Relaxed surfaces of K2AuAs (Cmcm)

Miller indices refer to the conventional cell with roughly a = 10.1 Å, b = 7.5 Å, c = 6.4 Å. A slab's termination, or an adsorbate's site, needn't be the most stable one. Unless it was free, the lattice is the bulk crystal's, which may come from another functional.

A (110) slab (6 As, 6 Au and 12 K atoms), relaxed in r2SCAN:
24
Lattice="6.2528 0 0 0 6.2509 0 0 0 33.4174" pbc="T T F"
K 6.187 4.688 8.183
As 3.179 4.688 9.258
K 1.913 1.563 9.552
Au 4.527 3.147 10.733
Au 4.527 6.229 10.733
K 1.202 4.688 11.848
As 5.831 1.563 12.154
K 2.725 1.563 13.531
K 4.784 4.688 13.853
As 1.721 4.688 15.186
K 0.014 1.563 15.622
Au 2.945 0 16.709
Au 2.945 3.125 16.709
K 5.876 4.688 17.795
As 4.169 1.563 18.232
K 1.107 1.563 19.564
K 3.166 4.688 19.886
As 0.059 4.688 21.264
K 4.688 1.563 21.569
Au 1.364 0.022 22.684
Au 1.364 3.103 22.684
K 3.977 4.688 23.866
As 2.711 1.563 24.159
K 5.957 1.563 25.234

A (310) slab (8 As, 8 Au and 16 K atoms), relaxed in r2SCAN:
32
Lattice="6.2509 0 0 0 12.4147 0 0 0 26.24" pbc="T T F"
K 4.688 4.1 6.765
As 4.688 7.394 7.928
K 4.688 10.567 8.313
Au 0.058 5.733 8.829
Au 3.067 5.733 8.829
K 1.563 8.521 8.983
K 1.563 0.686 9.141
As 1.563 3.811 9.337
As 4.688 0.369 10.648
K 4.688 3.677 10.861
K 4.688 7.811 11.191
Au 0.013 11.005 11.459
Au 3.113 11.005 11.459
K 1.563 5.713 12.045
K 1.563 1.758 12.276
As 1.563 9.279 12.368
As 4.688 5.635 13.872
K 4.688 0.741 13.964
K 4.688 9.201 14.195
Au 3.138 3.909 14.781
Au 6.238 3.909 14.781
K 1.563 7.103 15.049
K 1.563 11.236 15.379
As 1.563 2.13 15.592
As 4.688 11.103 16.903
K 4.688 1.813 17.099
K 4.688 6.392 17.257
Au 3.184 9.18 17.411
Au 6.192 9.18 17.411
K 1.563 4.346 17.927
As 1.563 7.519 18.312
K 1.563 10.814 19.475
